Crystal record: La2GeBr2 (P-3m1)

La2GeBr2 was derived from La2SiBr2 (P-3m1; itself a constructed crystal) by replacing Si by Ge.

Method
We optimised the atoms and lattice with plane-wave rev-vdW-DF2 in VASP, keeping the symmetry. We then ran G0W0@HSE06 (VASP) and LDA+SOC (GPAW) on the result.

Computing times, on virtual CPUs of a shared AMD EPYC server
Method | k-points | One run
rev-vdW-DF2 (VASP) | 7×7×3 | not given
LDA+SOC (GPAW) | 7×7×3 | 3.2 min on 2 CPUs
r2SCAN+D3(BJ) (VASP) | 7×7×3 | not given
MVS (VASP) | 7×7×3 | not given
HSE12s (VASP) | 4×4×2 | not given
HSE06+D3(BJ) (VASP) | 4×4×2 | not given
G0W0@HSE06 (VASP) | 4×4×2 | not given
evGW0@r2SCAN (VASP) | 4×4×2 | not given
RPA@r2SCAN (VASP) | n/a | not given
One run is the wall time to compute the 5-atom cell from scratch, at fixed geometry with those k-points, plus any analysis of its bands, orbitals and charges, which differs between methods. Semilocal runs correct the energies, forces and stresses of HSE06+D3(BJ) (VASP) for a coarse k-mesh, and a single run's time leaves them out. The RPA's time for a cell covers about twenty starts of its program, on the primitive cell and several k-meshes, which count as one run.

The G0W0@HSE06 gap is rough, as its basis and k-mesh aren't fully converged. The formation energy's elemental references include the Br2 molecule.

Structure
Trigonal, P-3m1 (No. 164), with a = 4.404 Å, c = 9.851 Å
Ge 1a (0, 0, 0)
Br 2d (2/3, 1/3, 0.351)
La 2d (1/3, 2/3, 0.173)

La has 3 Br at 3.09 and 3 Ge at 3.06 Å.

Properties
Band gap (eV): rev-vdW-DF2 gives 0.35, G0W0@HSE06 gives 0.79, LDA+SOC gives 0.22
Formation energy (eV/atom): rev-vdW-DF2 gives −1.684
Volume per atom (Å³): rev-vdW-DF2 gives 33.09
Bulk modulus (GPa): rev-vdW-DF2 gives 26
Harmonic-mean electron mass (m_e): rev-vdW-DF2 gives 0.308
Shear modulus (GPa): rev-vdW-DF2 gives 15

In rev-vdW-DF2 the valence edge is mainly Ge p and La d; the conduction edge is mainly La d. The self-consistent evGW0@r2SCAN in the program VASP gives a band gap of 0.69 eV. The machine-learned potential PET-OMAD-S+D3(BJ) disagrees on the volume per atom, giving 30.01 Å³. MVS in the program VASP disagrees on the harmonic-mean electron mass, giving 0.406 m_e.

Stability
At 0 K, rev-vdW-DF2 finds no imaginary vibration at the zone centre. The RPA's numerical error is about 5 meV per atom in a crystal with a clear gap and 15 in one without, or at times three times that, so it doesn't resolve smaller differences. In RPA@r2SCAN (VASP), at the rev-vdW-DF2 geometry and so with some strain energy, this crystal's formation energy from the elements is −1.701 eV/atom.